Relaxed structures from a DFT study of an O vacancy near the interface of amorphous SiO2 on amorphous InGaZnO4

They can include metastable forms and reference structures, such as a clean host or a free molecule. Learned potentials proposed many of the starting structures, and made any amorphous part.

A periodic cell (Ga40In40O299Si70Zn40, charge +2), relaxed in HSE06:
489
Lattice="11 11 0 -11 11 0 0 0 26.3236" pbc="T T T"
O -4.16 15.593 0.008
O -3.372 9.96 0.139
Si -1.683 10.067 0.083
Si 9.442 10.091 0.118
O 7.774 9.851 0.346
O -1.242 11.538 0.41
O 6.813 12.817 0.368
O -4.267 12.914 0.363
O 1.621 18.537 0.421
O 1.502 7.514 0.491
O 9.864 11.559 0.455
O 4.758 14.659 0.529
Zn -2.086 2.156 0.596
Zn 0.432 5.785 0.586
Zn -2.172 13.13 0.58
O -6.366 14.727 0.553
O 2.151 2.487 0.735
O -8.87 10.412 0.746
Ga 6.359 11.088 0.728
Ga -4.702 11.171 0.671
Zn 0.392 16.929 0.669
O 2.202 10.506 0.82
O 2.193 13.571 0.757
In -5.544 5.765 0.85
In 5.289 5.778 0.885
O -1.471 6.022 0.974
O -1.551 17.263 1.044
O -4.317 7.424 1.087
O 6.395 7.551 1.123
O -1.02 9.036 1.177
O -0.828 20.03 1.168
Ga 1.073 20.013 1.589
In -2.635 18.841 1.661
In -2.368 7.566 1.893
Ga 0.876 8.692 1.934
Zn 3.323 14.691 1.928
Zn 2.959 3.855 1.996
O -1.942 3.176 2.218
O 1.046 4.739 2.207
In -9.101 12.02 2.213
In 1.867 12.018 2.202
O -2.046 14.207 2.184
O 0.779 15.928 2.34
O 6.061 10.739 2.476
O -4.812 10.91 2.456
O 4.319 16.353 2.591
O 4.258 5.367 2.667
Zn 4.601 9.358 2.708
O 2.67 8.438 2.832
Ga -0.325 3.63 2.898
Ga -0.424 14.612 2.873
O -10.287 10.412 3.029
O -0.093 7.471 3.101
Zn -5.947 9.465 3.139
O 0.738 10.257 3.107
O 1.927 19.164 3.056
O -7.511 10.688 3.221
O -5.057 13.796 3.213
O 5.96 13.822 3.199
O 3.511 10.904 3.338
O 0.368 13.009 3.275
O 0.508 2.095 3.412
O -7.847 13.411 3.427
Zn -3.208 13.44 3.478
O 3.099 13.488 3.452
Zn 7.834 13.482 3.503
Zn 3.442 17.946 3.54
O 8.275 8.601 3.569
Zn 3.612 6.97 3.736
O -2.888 8.531 3.666
Ga -5.505 15.466 3.789
Ga 5.553 15.523 3.792
O -3.957 5.571 3.908
Zn 0.763 5.913 3.94
Zn -3.522 10.322 3.949
Zn 7.387 10.303 3.899
O -4.052 16.567 3.941
In -6.06 12.142 3.953
In 5.016 12.169 4.023
Ga -8.882 9.775 4.128
Ga 2.228 9.837 4.149
O -5.988 7.909 4.178
O 5.106 8.181 4.249
Zn 0.791 16.645 4.192
O 8.562 11.818 4.274
O -2.478 11.862 4.375
O -0.668 4.539 4.525
In -0.348 0.642 4.638
O -0.746 15.424 4.582
In -0.353 11.62 4.664
In -1.096 8.157 4.803
Zn -4.211 7.343 4.861
Zn 6.705 7.31 4.88
O 2.392 6.131 4.951
O -5.18 10.509 4.998
O 2.442 17.093 4.974
In -1.255 19.254 4.971
Ga -8.446 13.169 5.194
Ga 2.564 13.201 5.208
O 6.104 10.838 5.262
In -2.608 4.932 5.411
O -9.219 11.502 5.371
O 1.745 11.556 5.383
In -2.67 15.913 5.41
O -6.277 15.544 5.457
O 4.78 15.555 5.456
O -3.741 14.13 5.626
O 7.312 14.123 5.587
O -8.282 8.971 5.67
O 2.636 9 5.703
O -0.401 9.822 5.701
O -0.238 20.799 5.68
O -2.451 6.949 5.847
O -2.556 17.949 5.796
O -6.715 12.845 5.892
O 4.27 12.888 5.917
O 0.142 17.95 5.936
Zn -6.167 9.115 6.024
Zn 4.996 9.291 5.985
O 0.164 7.009 6.11
O 1.862 3.543 6.23
O 1.86 14.582 6.238
O -0.851 1.828 6.334
Zn -0.131 3.646 6.342
Ga 3.128 4.967 6.296
Ga 3.202 15.958 6.338
In 7.978 12.254 6.406
O -0.812 12.818 6.379
Zn -0.134 14.622 6.432
Ga 1.891 18.494 6.439
Ga 1.874 7.521 6.525
In -2.929 12.372 6.5
Ga -5.396 14.47 6.74
Ga 5.658 14.473 6.726
O -4.827 7.904 6.949
O 6.186 7.935 6.978
In -8.997 10.447 7.245
O 8.291 10.356 7.168
O -2.851 10.451 7.24
In 1.975 10.47 7.249
O -1.553 4.772 7.296
O -1.573 15.793 7.274
O 2.997 17.394 7.442
O 2.979 6.364 7.458
Ga -1.002 6.622 7.526
Ga -0.93 17.561 7.516
Zn -0.983 9.812 7.567
O -6.799 10.114 7.633
O 4.217 10.143 7.582
Ga -6.515 11.93 7.646
O -4.867 12.765 7.628
O 6.135 12.787 7.616
Zn -0.866 20.774 7.609
O -4.403 4.87 7.657
Ga 4.484 11.957 7.657
O -4.43 15.883 7.66
Ga -3.517 8.849 7.839
Ga 7.542 8.819 7.845
O -7.018 14.862 7.902
O 3.987 14.881 7.901
O -8.28 12.261 8.11
O 2.711 12.267 8.134
O 1.479 19.559 8.05
O -1.823 8.13 8.243
O 1.576 8.606 8.168
O -1.749 19.073 8.162
Zn -0.618 1.643 8.379
Zn -5.302 6.6 8.406
Zn 5.675 6.608 8.397
O 8.484 13.188 8.446
Ga 2.384 3.001 8.475
O 0.29 10.939 8.461
O -10.663 10.957 8.485
Zn -0.608 12.633 8.459
O -2.491 13.249 8.481
Ga 2.395 14.013 8.487
Ga -3.036 4.003 8.608
Ga -3.081 15.034 8.643
O 0.553 3.256 8.739
O 0.555 14.252 8.743
O 0.404 17.093 8.733
O 0.348 6.164 8.793
In 2.282 6.972 9.408
Ga 6.742 12.5 9.444
In 2.283 17.998 9.374
O -6.665 7.647 9.502
O 4.348 7.64 9.509
O -4.158 9.192 9.549
O 6.887 9.217 9.531
Ga -4.29 12.488 9.46
Ga -0.225 4.679 9.669
In 4.744 9.617 9.72
O -6.042 11.722 9.715
O 4.981 11.719 9.686
Ga -0.226 15.663 9.684
In -6.259 9.618 9.771
Zn -6.21 15.086 9.836
Zn 4.815 15.093 9.845
O -2.061 4.88 9.925
O -4.41 14.314 9.931
O 6.608 14.315 9.927
O -2.056 15.912 9.917
Zn 0.902 9.644 10.011
Zn 0.9 20.695 10.07
O -7.909 14.005 10.259
O 3.11 14.007 10.262
O -4.711 6.151 10.412
O -4.692 17.163 10.425
O 3.486 16.557 10.55
O 3.499 5.552 10.565
O -8.178 10.126 10.771
O 2.844 10.121 10.751
O -3.354 11.727 10.824
O 7.628 11.745 10.847
In -2.666 9.688 10.902
In 8.314 9.735 10.941
O -0.715 10.368 10.864
O 10.27 10.394 10.875
In 3.142 12.113 11.041
O 1.378 7.993 11.089
In -7.862 12.123 11.056
O 1.358 18.994 11.054
Ga -3.073 5.839 11.209
Ga -3.066 16.845 11.229
O 0.529 4.973 11.328
Ga -6.233 6.734 11.312
Ga 4.785 6.735 11.323
O 0.529 15.978 11.326
O -1.223 13.506 11.435
O -1.238 2.515 11.455
Zn 2.36 4.288 11.532
Zn 2.368 15.293 11.527
O -2.029 7.276 11.66
O -2.02 18.278 11.678
In -3.248 13.632 11.847
Ga -0.424 0.917 11.911
Ga -0.414 11.894 11.891
In 7.74 13.651 11.852
O 1.279 1.597 12.026
O -6.248 8.502 12.043
O 1.282 12.591 12.009
O 4.76 8.499 12.053
O -5.276 13.484 12.342
O 5.713 13.499 12.348
In 0.129 6.909 12.355
In 0.126 17.915 12.355
Zn -0.436 3.848 12.633
O -3.416 4.64 12.565
Zn -0.431 14.841 12.63
O -3.396 15.621 12.564
In 2.702 8.912 12.739
In -8.297 8.915 12.753
O -3.43 9.486 12.811
O 7.572 9.499 12.845
O 4.58 5.715 13.064
O -7.386 12.137 13.104
O 3.611 12.137 13.093
O 4.565 16.723 13.06
O 2.205 6.86 13.375
O -1.072 11.035 13.443
O 2.195 17.868 13.368
O 2.474 4.178 13.46
Zn -2.493 7.895 13.529
Ga -5.241 9.197 13.531
Ga 5.752 9.2 13.541
O 9.922 11.042 13.456
O 2.459 15.182 13.455
Zn -2.491 18.902 13.543
Si -5.866 12.54 13.55
Si 5.125 12.549 13.551
O -0.764 5.505 13.655
O -0.602 8.379 13.701
O -9.634 10.124 13.749
O -5.061 11.131 13.671
O 5.932 11.142 13.683
O -0.746 16.499 13.66
O -0.597 19.384 13.704
O 1.368 10.119 13.753
Zn -3.085 11.177 13.822
Si 3.135 5.63 13.895
Zn 7.904 11.194 13.868
In -5.026 15.234 13.895
In 5.961 15.244 13.898
Si 3.122 16.632 13.893
In 1.923 2.088 14.031
O -2.759 13.088 14.01
In 1.919 13.076 14.019
O 8.238 13.107 14.028
O -0.134 13.682 14.147
O -0.132 2.69 14.155
Si -0.159 9.863 14.164
Si -0.16 20.869 14.166
O -4.335 7.771 14.403
O 6.659 7.763 14.4
O -6.91 9.214 14.514
O 4.084 9.218 14.518
O -5.85 13.553 14.777
O 5.13 13.563 14.778
Si -1.518 2.556 14.994
Si -1.522 13.545 14.982
Si -1.23 5.466 15.203
Si -1.234 16.453 15.201
O -2.337 6.652 15.418
O -2.338 17.646 15.407
O -4.635 5.321 15.522
O 3.443 5.65 15.478
O -1.903 15.023 15.532
O -4.63 16.311 15.523
O 3.429 16.646 15.476
O -1.886 4.035 15.554
Si -3.983 6.744 15.627
Si -3.984 17.737 15.622
O -0.622 10.013 15.724
O -0.615 21.013 15.729
O -8.888 13.023 15.998
O 2.112 13.009 15.985
O 0.053 5.718 16.131
Si -6.93 9.696 16.082
Si 4.062 9.686 16.088
O -1.257 1.544 16.22
O -1.261 12.542 16.214
O 0.032 16.686 16.154
O -5.602 10.594 16.274
O 5.396 10.574 16.286
O -3.093 10.782 16.45
O 7.909 10.782 16.434
O -8.235 10.53 16.498
O 2.758 10.518 16.516
Si -1.484 11.006 16.66
Si 9.519 11.006 16.659
Si 3.61 5.121 17.006
O -4.337 7.415 17.046
O 6.667 7.412 17.04
Si 3.602 16.122 17.008
O 4.227 8.447 17.093
O -6.768 8.466 17.097
O -6.602 14.737 17.053
O 4.403 14.744 17.064
Si -4.478 11.191 17.241
Si 6.526 11.181 17.239
Si -8.516 12.002 17.155
Si 2.476 11.999 17.153
O -4.682 12.786 17.395
O 6.316 12.775 17.384
O 2.111 4.97 17.616
Si 0.598 5.53 17.627
O 2.103 15.955 17.617
Si 0.588 16.51 17.646
Si -5.728 7.507 17.873
Si 5.276 7.497 17.868
Si -6.028 13.535 17.936
Si 4.972 13.526 17.929
O 4.479 6.106 17.959
O -7.202 12.426 18.021
O 3.796 12.421 18.01
O 4.464 17.12 17.951
O -1.078 10.772 18.191
O 9.917 10.761 18.19
O -9.72 11.897 18.226
O 1.271 11.925 18.227
O 0.582 7.006 18.296
O 0.581 17.993 18.299
O -0.387 4.548 18.46
O -0.39 15.548 18.512
O -4.515 10.533 18.717
O 6.51 10.525 18.718
Si -0.072 0.698 19.051
Si -0.078 11.715 19.057
O -0.901 2.068 19.274
O -5.252 8.085 19.318
O 5.754 8.073 19.312
O -0.919 13.076 19.3
O -5.622 14.122 19.397
O 5.386 14.086 19.398
O 2.622 8.126 19.602
O 2.618 19.099 19.614
Si -0.63 3.58 19.727
Si 1.184 7.389 19.728
Si 1.178 18.368 19.735
Si -0.644 14.581 19.781
Si -5.117 9.611 19.889
Si 5.906 9.593 19.884
O -6.642 9.967 20.323
O 4.389 9.968 20.329
O 3.141 14.978 20.394
O 3.159 4.007 20.461
O 0.2 8.398 20.517
O -10.729 11.018 20.465
O 0.271 11.035 20.469
O 0.19 19.378 20.516
O 0.686 3.518 20.646
O 1.393 6.035 20.572
Si 4.722 14.847 20.636
O 1.378 17.012 20.579
O -1.849 4.126 20.665
O 0.673 14.501 20.7
Si -6.257 14.859 20.665
O -1.852 15.131 20.736
O 5.259 16.366 20.825
O 5.289 5.373 20.889
Si -7.647 8.83 20.862
Si 3.357 8.849 20.855
Si 1.798 4.57 21.081
Si 1.81 15.549 21.075
O 6.781 9.736 21.229
O -4.256 9.796 21.235
Si 0.636 9.735 21.333
Si 0.629 20.714 21.328
O -6.916 7.671 21.746
O 4.061 7.679 21.747
O -8.799 9.588 21.705
O 2.213 9.62 21.695
Si -5.949 6.411 22.034
O -5.962 14.002 21.999
O 4.991 14.026 22.003
Si 5.001 6.414 22.086
Si -2.142 3.962 22.241
Si -2.145 14.993 22.319
O -4.471 6.946 22.361
O 6.448 6.969 22.51
O 7.574 14.031 22.482
O -3.39 14.01 22.573
O 1.895 4.679 22.684
O -0.13 9.812 22.733
Si 6.793 10.365 22.734
O 1.997 15.662 22.669
O -0.149 20.794 22.721
O -2.057 8.026 22.829
Si -4.214 10.36 22.767
O 6.113 11.826 22.767
O -4.881 11.829 22.907
Si 6.15 13.417 22.933
O -2.105 19.034 22.903
O -0.823 3.405 22.986
O -2.421 5.398 22.998
Si -4.84 13.428 22.994
O -2.633 10.585 23.086
O 8.362 10.601 23.102
O -0.797 14.518 23.071
O -2.49 16.42 23.066
Si -3.111 6.87 23.179
O 4.321 5.582 23.33
O 4.44 16.566 23.307
Si -3.162 17.887 23.277
Si -1.531 9.46 23.401
Si 9.461 9.472 23.417
O -4.877 9.345 23.811
O 6.111 9.415 23.827
Si 2.865 5.091 23.884
Si 2.987 16.066 23.853
O 5.849 13.818 24.479
O -5.213 13.924 24.498
Si -0.421 3.429 24.554
O 2.266 6.407 24.645
Si -0.41 14.536 24.643
O 2.396 17.377 24.615
O 0.743 2.345 24.82
O 2.923 3.76 24.832
O -3.405 6.9 24.785
O 3.027 14.753 24.819
O 0.767 13.46 24.889
O -3.445 17.954 24.89
O -8.097 9.1 25.008
O -1.285 9.396 24.99
O -1.241 20.452 25.001
O 2.827 9.135 25.073
O -8.008 11.949 25.12
O 3.023 11.989 25.136
O -0.095 4.918 25.16
O -1.844 3.158 25.315
O -0.127 16.026 25.276
Si 2.243 2.391 25.432
O -1.842 14.243 25.387
In 6.004 8.418 25.544
Si 2.288 13.437 25.454
In -2.265 5.273 25.586
In -4.769 8.435 25.597
Si 2.813 18.575 25.606
Si 2.668 7.609 25.653
In -2.311 16.308 25.727
Si -7.787 10.486 25.825
Si 3.193 10.528 25.878
Si 6.054 14.139 26.039
O -6.651 7.249 26.118
O 4.215 7.234 26.099
Si -5.049 14.228 26.071
O -4.068 4.508 26.27
O -6.214 10.346 26.304
O 4.819 10.301 26.297

A periodic cell (Ga40In40O299Si70Zn40, charge +1, net moment 1 μB), relaxed in HSE06:
489
Lattice="11 11 0 -11 11 0 0 0 26.3236" pbc="T T T"
O -4.151 15.586 0.002
O -3.387 9.951 0.14
Si -1.696 10.069 0.086
Si 9.356 10.054 0.123
O 7.68 9.883 0.275
O -1.268 11.543 0.411
O -4.27 12.917 0.365
O 6.764 12.852 0.389
O 1.586 18.543 0.408
O 1.518 7.515 0.511
O 9.794 11.519 0.466
Zn -2.122 2.135 0.587
Zn 0.427 5.801 0.597
Zn -2.166 13.15 0.599
O -6.365 14.74 0.55
O 4.689 14.703 0.55
Zn 0.43 16.889 0.636
O 2.158 2.485 0.735
O -8.892 10.408 0.737
Ga 6.31 11.123 0.734
Ga -4.712 11.174 0.661
O 2.187 10.497 0.829
O 2.159 13.566 0.755
In -5.599 5.763 0.867
In 5.303 5.785 0.887
O -1.477 6.037 0.992
O -4.349 7.419 1.091
O 6.498 7.484 1.115
O -1.492 17.16 1.065
O -1.03 9.041 1.178
O -0.911 19.998 1.184
Ga 1.033 20.009 1.596
In -2.57 18.68 1.819
In -2.397 7.582 1.884
Ga 0.892 8.707 1.939
Zn 2.977 3.863 1.999
Zn 3.014 14.871 1.998
O -1.929 3.185 2.19
O 1.054 4.735 2.203
In -9.101 12.017 2.209
In 1.895 12.024 2.212
O -1.995 14.232 2.194
O 0.959 15.842 2.285
O -4.821 10.934 2.448
O 6.034 10.768 2.486
O 4.273 16.38 2.613
O 4.282 5.388 2.679
Zn 4.599 9.382 2.757
Ga -0.316 3.62 2.893
O 2.686 8.457 2.85
Ga -0.36 14.623 2.879
O -10.293 10.399 3.004
O 1.99 19.19 3.026
O -0.072 7.48 3.101
Zn -5.959 9.499 3.138
O 0.735 10.262 3.114
O -7.517 10.717 3.23
O -5.035 13.845 3.225
O 5.964 13.836 3.192
O 0.384 13.004 3.281
O 0.505 2.08 3.42
O 3.498 10.934 3.368
O -7.851 13.422 3.417
Zn -3.182 13.493 3.489
O 3.08 13.535 3.463
Zn 7.832 13.508 3.468
O 8.125 8.566 3.64
Zn 3.465 17.971 3.572
O -2.892 8.553 3.654
Zn 3.636 6.99 3.764
Ga -5.463 15.522 3.809
Ga 5.52 15.522 3.778
O -3.988 5.58 3.895
Zn 0.772 5.914 3.927
Zn -3.522 10.347 3.935
Zn 7.392 10.318 3.888
In -6.053 12.184 3.949
In 5.017 12.201 4.027
O -4.012 16.633 3.96
Ga -8.885 9.779 4.124
Zn 0.758 16.814 4.111
O -5.979 7.955 4.197
Ga 2.217 9.848 4.166
O 8.542 11.849 4.236
O 5.112 8.205 4.287
O -2.482 11.89 4.371
O -0.67 4.544 4.51
In -0.384 0.605 4.621
O -0.687 15.474 4.554
In -0.358 11.633 4.668
In -1.026 19.05 4.657
In -1.096 8.162 4.788
O 2.394 6.132 4.949
Zn -4.212 7.353 4.853
Zn 6.818 7.412 4.902
O -5.166 10.552 4.994
O 2.436 17.096 4.963
Ga -8.481 13.159 5.172
Ga 2.55 13.205 5.209
O 6.132 10.887 5.277
In -2.614 4.942 5.387
O -9.258 11.488 5.36
O 1.726 11.562 5.402
In -2.619 15.968 5.413
O -6.265 15.56 5.465
O 4.769 15.555 5.453
O -3.708 14.188 5.628
O 7.296 14.15 5.59
O -0.377 20.741 5.587
O -8.299 8.985 5.68
O 2.602 9.007 5.718
O -0.447 9.838 5.696
O -2.459 6.956 5.822
O -2.399 17.98 5.847
O -6.755 12.837 5.875
O 4.248 12.88 5.919
Zn -6.152 9.146 6.011
Zn 5.035 9.316 5.992
O 0.154 7.02 6.111
O 0.223 17.944 6.08
O 1.85 3.539 6.219
O -0.88 1.83 6.302
Zn -0.148 3.64 6.327
Ga 3.123 4.962 6.291
O 1.87 14.571 6.286
Ga 3.186 15.969 6.318
In 7.937 12.261 6.369
O -0.814 12.862 6.367
Zn -0.12 14.674 6.424
Ga 1.863 7.521 6.531
In -2.928 12.399 6.488
Ga 1.926 18.508 6.503
Ga 5.652 14.502 6.737
Ga -5.369 14.522 6.753
O -4.829 7.922 6.945
O 6.237 7.954 6.966
In -8.993 10.466 7.244
O -1.563 4.786 7.283
O -2.869 10.488 7.273
In 1.981 10.476 7.262
O 8.235 10.467 7.329
O -1.567 15.8 7.31
O 2.952 6.354 7.459
Ga -1.007 6.627 7.527
O 3.046 17.39 7.458
Ga -0.98 17.632 7.505
Zn -0.914 20.774 7.474
Zn -0.998 9.834 7.565
O -6.782 10.139 7.612
O 4.225 10.148 7.577
Ga -6.515 11.959 7.623
O -4.87 12.809 7.598
O 6.124 12.817 7.612
O -4.412 4.897 7.668
Ga 4.486 11.967 7.661
O -4.424 15.916 7.687
Ga -3.524 8.864 7.836
Ga 7.555 8.856 7.875
O -7.022 14.867 7.894
O 4 14.883 7.906
O -8.281 12.264 8.123
O 1.573 19.595 8.131
O -1.83 8.141 8.229
O 1.573 8.612 8.187
O 2.716 12.262 8.168
Zn -0.645 1.623 8.338
O -1.757 19.13 8.259
Zn -5.328 6.609 8.392
Zn 5.712 6.642 8.411
O -10.7 10.939 8.412
Zn -0.599 12.66 8.439
O 8.479 13.216 8.438
Ga 2.375 3.006 8.467
O 0.283 10.954 8.453
O -2.497 13.252 8.48
Ga 2.396 14.023 8.467
Ga -3.038 4.022 8.599
Ga -3.055 15.052 8.636
O 0.542 3.25 8.726
O 0.338 6.169 8.799
O 0.559 14.272 8.754
O 0.377 17.154 8.768
In 2.284 6.967 9.409
Ga -4.275 12.501 9.436
Ga 6.776 12.498 9.417
In 2.291 17.977 9.4
O -6.655 7.649 9.516
O 4.349 7.639 9.5
O -4.166 9.191 9.548
O 6.859 9.174 9.566
Ga -0.226 4.671 9.663
In -6.269 9.631 9.736
In 4.745 9.619 9.723
O -6.026 11.738 9.687
O 5.002 11.719 9.681
Ga -0.222 15.699 9.673
Zn -6.207 15.09 9.825
Zn 4.821 15.088 9.839
O -2.059 4.882 9.924
O -4.406 14.322 9.926
O 6.615 14.314 9.928
O -2.053 15.896 9.948
Zn 0.9 9.635 10
Zn 0.893 20.65 9.987
O -7.91 14.011 10.251
O 3.111 14.013 10.257
O -4.704 6.15 10.423
O -4.686 17.169 10.439
O 3.502 5.553 10.57
O 3.496 16.556 10.565
O 2.845 10.12 10.749
O -8.168 10.13 10.751
O -3.357 11.735 10.817
O 7.649 11.738 10.833
In -2.674 9.702 10.886
In 8.341 9.719 10.901
O -0.714 10.357 10.86
O 10.297 10.379 10.854
In -7.859 12.124 11.037
In 3.147 12.116 11.02
O 1.383 7.99 11.095
O 1.375 18.998 11.08
Ga -3.069 5.836 11.211
Ga -3.061 16.848 11.24
O 0.532 4.965 11.324
Ga -6.221 6.738 11.317
Ga 4.786 6.734 11.323
O 0.536 15.975 11.331
O -1.224 13.495 11.443
O -1.227 2.508 11.451
Zn 2.364 4.284 11.533
Zn 2.371 15.286 11.527
O -2.018 7.266 11.665
O -2.006 18.272 11.686
In -3.248 13.646 11.829
In 7.747 13.657 11.825
Ga -0.409 0.904 11.88
Ga -0.409 11.886 11.882
O 1.287 1.598 12.018
O 1.286 12.581 12.005
O -6.252 8.497 12.058
O 4.754 8.493 12.057
O -5.27 13.487 12.347
In 0.128 6.901 12.351
O 5.728 13.498 12.352
In 0.135 17.908 12.36
Zn -0.427 3.836 12.632
O -3.402 4.635 12.569
Zn -0.426 14.834 12.624
O -3.397 15.624 12.575
In -8.303 8.915 12.733
In 2.7 8.909 12.736
O -3.433 9.485 12.795
O 7.574 9.493 12.809
O 4.58 5.713 13.071
O -7.38 12.137 13.091
O 3.619 12.138 13.079
O 4.574 16.718 13.069
O 2.202 6.856 13.38
O -1.068 11.029 13.437
O 9.934 11.037 13.434
O 2.2 17.862 13.38
O 2.475 4.171 13.462
Zn -2.492 7.901 13.52
Ga -5.244 9.197 13.531
Ga 5.759 9.2 13.53
Si -5.864 12.54 13.548
Si 5.131 12.545 13.547
O 2.468 15.175 13.457
Zn -2.482 18.914 13.537
O -0.751 5.494 13.659
O -0.599 8.373 13.702
O -5.059 11.131 13.674
O 5.938 11.137 13.677
O -0.746 16.491 13.661
O -0.588 19.382 13.709
O -9.624 10.127 13.758
O 1.371 10.113 13.76
Zn -3.082 11.183 13.783
Zn 7.916 11.198 13.784
Si 3.133 5.625 13.898
In -5.027 15.232 13.897
In 5.97 15.235 13.893
Si 3.129 16.627 13.896
In 1.924 2.072 14.024
O -2.756 13.087 14.007
In 1.925 13.071 14.009
O 8.243 13.098 14.015
O -0.128 13.678 14.148
O -0.127 2.683 14.161
Si -0.158 9.857 14.162
Si -0.153 20.871 14.161
O -4.322 7.782 14.411
O 6.678 7.779 14.408
O -6.908 9.217 14.52
O 4.092 9.216 14.517
O -5.853 13.549 14.778
O 5.131 13.555 14.777
Si -1.519 2.546 14.988
Si -1.518 13.538 14.979
Si -1.229 5.453 15.202
Si -1.232 16.445 15.201
O -2.331 6.642 15.42
O -2.332 17.638 15.417
O -1.893 4.024 15.546
O -4.636 5.323 15.516
O 3.435 5.646 15.483
O -1.899 15.015 15.536
O -4.636 16.322 15.519
O 3.43 16.64 15.482
Si -3.975 6.742 15.626
Si -3.977 17.742 15.624
O -0.63 10.005 15.721
O -0.618 21.019 15.721
O -8.886 13.007 15.994
O 2.118 13.003 15.977
O 0.049 5.694 16.141
Si -6.927 9.693 16.085
Si 4.069 9.684 16.085
O -1.267 1.54 16.222
O -1.261 12.533 16.211
O 0.039 16.679 16.15
O -5.606 10.599 16.283
O 5.398 10.578 16.289
O -8.236 10.518 16.514
O 2.762 10.512 16.514
O -3.095 10.775 16.472
O 7.91 10.767 16.47
Si -1.486 10.999 16.66
Si 9.517 11.002 16.662
Si 3.608 5.121 17.011
O 6.671 7.409 17.047
Si 3.604 16.12 17.012
O -4.327 7.406 17.05
O 4.233 8.447 17.094
O -6.757 8.461 17.099
Si 2.481 11.994 17.146
O -6.601 14.738 17.058
O 4.404 14.742 17.071
Si 6.524 11.18 17.25
Si -8.514 11.995 17.157
Si -4.48 11.191 17.252
O -4.68 12.788 17.406
O 6.319 12.776 17.39
O 2.111 4.966 17.628
Si 0.594 5.516 17.636
O 2.106 15.961 17.626
Si 0.587 16.507 17.645
Si -5.719 7.501 17.874
Si 5.279 7.497 17.871
Si -6.029 13.535 17.94
Si 4.973 13.522 17.933
O 4.479 6.107 17.961
O -7.199 12.423 18.02
O 3.798 12.416 18.009
O 4.47 17.116 17.956
O -1.067 10.757 18.188
O 9.937 10.752 18.189
O -9.71 11.902 18.239
O 1.279 11.92 18.223
O 0.57 6.997 18.297
O 0.565 17.989 18.301
O -0.386 4.537 18.48
O -0.389 15.538 18.503
O -4.526 10.537 18.729
O 6.486 10.532 18.732
Si -0.063 0.689 19.058
Si -0.07 11.705 19.05
O -0.896 2.056 19.285
O -5.249 8.08 19.321
O 5.75 8.075 19.317
O -0.915 13.063 19.287
O -5.636 14.119 19.405
O 5.38 14.078 19.406
O 2.608 8.114 19.609
O 2.602 19.096 19.613
Si -0.636 3.568 19.745
Si 1.167 7.384 19.73
Si 1.163 18.364 19.737
Si -0.645 14.568 19.768
Si -5.126 9.606 19.895
Si 5.888 9.596 19.895
O -6.653 9.955 20.325
O 4.368 9.959 20.336
O 3.14 14.98 20.405
O 3.143 4.008 20.47
O 0.183 8.396 20.513
O -10.726 11.008 20.473
O 0.28 11.031 20.465
O 0.178 19.371 20.527
O 1.368 6.031 20.577
Si 4.72 14.836 20.648
O 1.367 17.006 20.575
O 0.674 3.515 20.675
O -1.867 4.1 20.674
O 0.671 14.493 20.69
Si -6.274 14.855 20.671
O -1.861 15.108 20.715
O 5.267 16.351 20.84
O 5.279 5.366 20.891
Si -7.658 8.818 20.864
Si 3.344 8.834 20.864
Si 1.784 4.574 21.097
Si 1.801 15.545 21.075
O -4.27 9.789 21.244
O 6.758 9.751 21.241
Si 0.625 9.728 21.334
Si 0.622 20.705 21.342
O -6.928 7.654 21.74
O -8.806 9.573 21.715
O 2.197 9.598 21.706
O 4.055 7.667 21.751
Si -5.958 6.399 22.044
O -5.986 13.995 22.004
O 4.982 14.006 22.01
Si 5.003 6.408 22.092
Si -2.159 3.956 22.255
Si -2.156 14.976 22.298
O -4.49 6.947 22.386
O 6.454 6.959 22.496
O 7.558 14.027 22.513
O -3.412 14.007 22.556
O 1.893 4.704 22.697
O -0.151 9.815 22.727
O 1.973 15.664 22.669
O -0.153 20.791 22.738
O -2.074 8.027 22.835
Si -4.231 10.357 22.774
Si 6.782 10.359 22.756
O 6.103 11.821 22.822
O -4.9 11.825 22.907
O -2.103 19.03 22.874
O -0.836 3.409 23
O -2.434 5.4 22.987
Si -4.857 13.425 22.994
Si 6.131 13.415 22.968
O -2.479 16.412 23.025
O -2.65 10.587 23.091
O 8.357 10.595 23.102
O -0.815 14.483 23.052
Si -3.121 6.866 23.191
O 4.33 5.573 23.338
O 4.417 16.556 23.31
Si -3.15 17.876 23.256
Si -1.547 9.462 23.404
Si 9.449 9.461 23.421
O -4.893 9.345 23.821
O 6.115 9.383 23.832
Si 2.876 5.088 23.898
Si 2.962 16.061 23.858
O 5.809 13.841 24.5
O -5.219 13.92 24.498
Si -0.437 3.44 24.569
Si -0.421 14.51 24.622
O 2.377 17.376 24.617
O 2.299 6.392 24.689
O 0.727 2.355 24.836
O 2.926 3.742 24.823
O -3.406 6.896 24.797
O 2.995 14.746 24.816
O 0.752 13.432 24.87
O -3.41 17.933 24.869
O -8.117 9.103 24.997
O -1.294 9.403 24.991
O -1.282 20.416 25.009
O 2.813 9.131 25.079
O -8.028 11.944 25.109
O 3.005 11.981 25.142
O -0.114 4.928 25.173
O -0.12 16.002 25.241
O -1.86 3.163 25.325
Si 2.234 2.387 25.434
O -1.849 14.232 25.375
Si 2.267 13.426 25.458
In -2.291 5.264 25.627
In -4.79 8.425 25.604
In 6.104 8.445 25.595
Si 2.789 18.583 25.603
Si 2.697 7.612 25.682
In -2.301 16.299 25.718
Si -7.807 10.485 25.822
Si 3.18 10.521 25.886
O -6.679 7.258 26.12
O 4.247 7.272 26.137
Si -5.049 14.231 26.071
Si 5.987 14.17 26.069
O -4.103 4.521 26.291
O 4.798 10.31 26.302
O -6.232 10.351 26.302
